Relaxed surfaces of PtGeTe (P213)

Miller indices refer to the conventional cell with roughly a = 6.2 Å. A slab's termination, or an adsorbate's site, needn't be the most stable one. Unless it was free, the lattice is the bulk crystal's, which may come from another functional.

A (201) slab (16 Ge, 16 Pt and 16 Te atoms), relaxed in r2SCAN+rVV10:
48
Lattice="6.2717 0 0 0 14.0239 0 0 0 24.8357" pbc="T T F"
Ge 6.055 13.009 7.207
Te 0.902 3.802 7.661
Te 5.424 7.181 7.717
Pt 0.057 1.293 7.79
Ge 0.857 9.186 7.861
Pt 3.091 8.331 7.985
Te 3.757 1.665 8.223
Te 2.374 12.376 8.351
Pt 6.172 11.203 8.857
Pt 3.221 4.18 8.967
Ge 3.875 10.266 9.255
Ge 2.281 6.422 9.357
Ge 5.551 4.433 9.798
Ge 0.722 1.05 10.083
Pt 0.048 6.814 10.346
Pt 2.989 0.062 10.373
Te 5.442 13.003 10.657
Te 0.73 9.418 10.758
Te 3.872 7.336 11.306
Te 2.324 3.85 11.397
Pt 6.158 2.771 11.613
Pt 3.184 9.951 11.667
Ge 3.86 1.794 12.024
Ge 2.292 12.291 12.018
Ge 0.724 6.62 12.812
Ge 5.428 10.147 12.818
Pt 3.022 5.644 13.223
Pt 0.049 12.487 13.168
Te 5.46 4.564 13.439
Te 0.736 1.078 13.529
Te 3.866 13.02 14.077
Te 2.306 9.436 14.179
Pt 3.184 1.601 14.489
Pt 6.125 8.352 14.463
Ge 3.858 7.365 14.753
Ge 2.415 3.981 15.037
Ge 5.417 1.993 15.479
Ge 0.739 12.172 15.581
Pt 0.085 4.234 15.868
Pt 3.036 11.235 15.979
Te 5.51 10.062 16.484
Te 0.621 6.749 16.612
Pt 6.227 0.083 16.851
Pt 3.193 7.122 17.045
Ge 3.992 13.252 16.975
Te 2.288 1.234 17.119
Te 4.038 4.612 17.174
Ge 2.919 9.429 17.628

A (110) slab (12 Ge, 12 Pt and 12 Te atoms), relaxed in r2SCAN+rVV10:
36
Lattice="6.2717 0 0 0 8.8695 0 0 0 27.5938" pbc="T T F"
Te 2.877 8.866 6.974
Te 5.639 5.551 7.951
Pt 3.284 2.187 8.454
Pt 3.22 6.566 8.516
Ge 1.003 7.595 8.501
Ge 5.526 2.214 9.276
Ge 2.492 4.356 9.356
Pt 6.208 0.012 10.354
Pt 0.156 4.29 10.353
Ge 3.948 7.796 10.507
Te 2.341 1.095 10.558
Te 3.957 4.418 11.565
Te 0.804 6.624 11.569
Ge 0.785 3.314 12.63
Te 5.51 1.142 12.679
Pt 3.248 6.775 12.696
Pt 3.06 2.217 12.865
Ge 5.527 6.662 13.744
Ge 2.391 8.86 13.85
Pt 6.196 4.435 14.729
Te 2.374 5.51 14.914
Pt 0.112 8.747 14.898
Ge 3.92 3.338 14.964
Te 3.94 0.028 16.024
Te 0.821 2.234 16.029
Te 5.477 5.557 17.036
Ge 0.812 7.725 17.087
Pt 3.292 2.362 17.241
Pt 3.072 6.64 17.24
Ge 5.628 2.296 18.238
Ge 2.391 4.439 18.318
Pt 0.084 0.086 19.078
Pt 0.149 4.465 19.14
Ge 4.138 7.926 19.093
Te 2.503 1.101 19.643
Te 6.013 6.656 20.62

A (302) slab (24 Ge, 24 Pt and 24 Te atoms), relaxed in r2SCAN+rVV10:
72
Lattice="6.2717 0 0 0 22.6128 0 0 0 26.061" pbc="T T F"
Ge 6.068 21.144 7.265
Pt 0.069 0.773 8.024
Te 2.45 20.301 8.204
Te 0.841 3.272 8.291
Te 3.73 1.081 8.519
Pt 0.019 19.217 8.655
Te 5.395 6.587 8.759
Ge 6.012 12.398 8.954
Ge 4.101 18.346 9.125
Pt 3.064 7.697 9.156
Ge 0.826 8.55 9.17
Pt 3.177 3.471 9.603
Pt 0.019 14.592 9.875
Te 2.343 11.633 10.017
Te 0.825 17.119 10.098
Ge 0.719 0.232 10.273
Ge 2.254 5.642 10.3
Te 3.727 14.927 10.32
Pt 6.15 10.424 10.405
Ge 5.501 3.622 10.475
Pt 2.973 21.814 10.459
Te 5.422 20.712 10.637
Ge 3.857 9.449 10.671
Pt 3.22 17.528 11.238
Pt 0.02 5.9 11.328
Ge 2.28 19.803 11.857
Pt 6.125 1.721 12.035
Te 2.29 2.825 11.972
Te 0.728 8.429 12.077
Ge 0.699 14.072 12.138
Pt 2.981 13.065 12.221
Ge 3.829 0.703 12.319
Te 3.85 6.288 12.343
Ge 5.518 17.559 12.293
Te 5.428 11.962 12.431
Pt 3.188 8.838 13.027
Pt 0.052 19.863 13.034
Te 2.293 16.739 13.63
Ge 0.693 5.385 13.742
Te 0.715 22.413 13.718
Ge 2.382 11.142 13.768
Pt 6.117 15.635 13.84
Ge 3.835 14.629 13.923
Pt 2.989 4.367 14.026
Te 3.864 20.272 13.984
Te 5.426 3.263 14.089
Ge 5.416 8.898 14.204
Pt 3.156 0.188 14.733
Pt 0.084 11.173 14.823
Te 2.286 7.989 15.424
Ge 0.721 19.252 15.39
Ge 2.365 2.466 15.586
Pt 6.109 6.887 15.602
Te 0.591 13.774 15.741
Pt 3.015 18.277 15.656
Ge 5.39 0.446 15.761
Ge 3.855 5.856 15.788
Te 3.961 11.582 15.963
Te 5.479 17.068 16.044
Pt 3.155 14.109 16.186
Pt 0.041 2.617 16.458
Ge 0.966 10.355 16.936
Ge 3.962 20.151 16.891
Pt 6.2 21.004 16.905
Ge 2.877 16.303 17.107
Te 2.259 22.113 17.302
Pt 3.154 9.484 17.406
Te 0.594 5.007 17.542
Te 3.977 2.816 17.771
Te 5.586 8.399 17.857
Pt 3.205 5.315 18.037
Ge 2.932 7.557 18.796
